Relaxed crystal structures

Zr5AlSn3 (P63/mcm), relaxed in PBE:
{"group": "P6_3/mcm", "cell": {"a": 8.731, "c": 5.909}, "sites": [["Zr", "4d", "1/3", "2/3", 0], ["Zr", "6g", 0.2699, 0, 0.25], ["Al", "2b", 0, 0, 0], ["Sn", "6g", 0.6146, 0, 0.25]]}

ZrIrSn (P-62c), relaxed in PBE:
{"group": "P-62c", "cell": {"a": 7.393, "c": 7.402}, "sites": [["Zr", "6h", 0.6146, 0.019, 0.25], ["Ir", "4f", "1/3", "2/3", 0.039], ["Ir", "2b", 0, 0, 0.25], ["Sn", "6g", 0.2708, 0, 0]]}

Nb5AlSn2 (I4/mcm), relaxed in PBE:
{"group": "I4/mcm", "cell": {"a": 10.722, "c": 5.191}, "sites": [["Nb", "4b", 0, 0.5, 0.25], ["Nb", "16k", 0.0714, 0.2177, 0], ["Al", "4a", 0, 0, 0.25], ["Sn", "8h", 0.1685, 0.6685, 0]]}

ZrW8Al (R3m), relaxed in PBE:
{"group": "R3m", "cell": {"a": 4.535, "c": 27.827}, "sites": [["Zr", "3a", 0, 0, 0], ["W", "3a", 0, 0, 0.1013], ["W", "3a", 0, 0, 0.1995], ["W", "3a", 0, 0, 0.2996], ["W", "3a", 0, 0, 0.4016], ["W", "3a", 0, 0, 0.4998], ["W", "3a", 0, 0, 0.5976], ["Al", "3a", 0, 0, 0.7038], ["W", "3a", 0, 0, 0.8026], ["W", "3a", 0, 0, 0.8981]]}

ZrW14Al (Pm-3m), no spin, relaxed in PBE:
{"group": "Pm-3m", "cell": {"a": 6.39}, "sites": [["Zr", "1a", 0, 0, 0], ["Al", "1b", 0.5, 0.5, 0.5], ["W", "8g", 0.2515, 0.2515, 0.2515], ["W", "3c", 0, 0.5, 0.5], ["W", "3d", 0.5, 0, 0]]}

ZrW8Al (R-3m), no spin, relaxed in PBE:
{"group": "R-3m", "cell": {"a": 4.518, "c": 27.936}, "sites": [["Zr", "3a", 0, 0, 0], ["Al", "3b", 0, 0, 0.5], ["W", "6c", 0, 0, 0.1049], ["W", "6c", 0, 0, 0.2008], ["W", "6c", 0, 0, 0.2972], ["W", "6c", 0, 0, 0.3999]]}

Zr4Os5Al (R-3m), relaxed in PBE:
{"group": "R-3m", "cell": {"a": 4.576, "c": 28.066}, "sites": [["Al", "3a", 0, 0, 0], ["Os", "3b", 0, 0, 0.5], ["Os", "6c", 0, 0, 0.0988], ["Zr", "6c", 0, 0, 0.201], ["Os", "6c", 0, 0, 0.3], ["Zr", "6c", 0, 0, 0.3963]]}

ZrW8Al (P4/m), relaxed in PBE:
{"group": "P4/m", "cell": {"a": 7.164, "c": 3.218}, "sites": [["Zr", "1a", 0, 0, 0], ["Al", "1d", 0.5, 0.5, 0.5], ["W", "4j", 0.3982, 0.1962, 0], ["W", "4k", 0.1113, 0.3103, 0.5]]}

W4Al (I4/m), no spin, relaxed in PBE:
{"group": "I4/m", "cell": {"a": 7.054, "c": 3.193}, "sites": [["W", "8h", 0.1941, 0.392, 0], ["Al", "2a", 0, 0, 0]]}

Zr3Os5Al (R-3m), relaxed in PBE:
{"group": "R-3m", "cell": {"a": 5.298, "c": 37.569}, "sites": [["Os", "3a", 0, 0, 0], ["Al", "6c", 0, 0, 0.1106], ["Os", "9d", 0.5, 0, 0.5], ["Os", "18h", 0.1722, 0.8278, 0.0559], ["Zr", "6c", 0, 0, 0.4597], ["Zr", "6c", 0, 0, 0.2377], ["Zr", "6c", 0, 0, 0.3209]]}

Zr4Os5Al (P4/mmm), relaxed in PBE:
{"group": "P4/mmm", "cell": {"a": 3.25, "c": 16.045}, "sites": [["Al", "1a", 0, 0, 0], ["Os", "2h", 0.5, 0.5, 0.0901], ["Zr", "2g", 0, 0, 0.1888], ["Os", "2h", 0.5, 0.5, 0.295], ["Zr", "2g", 0, 0, 0.3963], ["Os", "1d", 0.5, 0.5, 0.5]]}
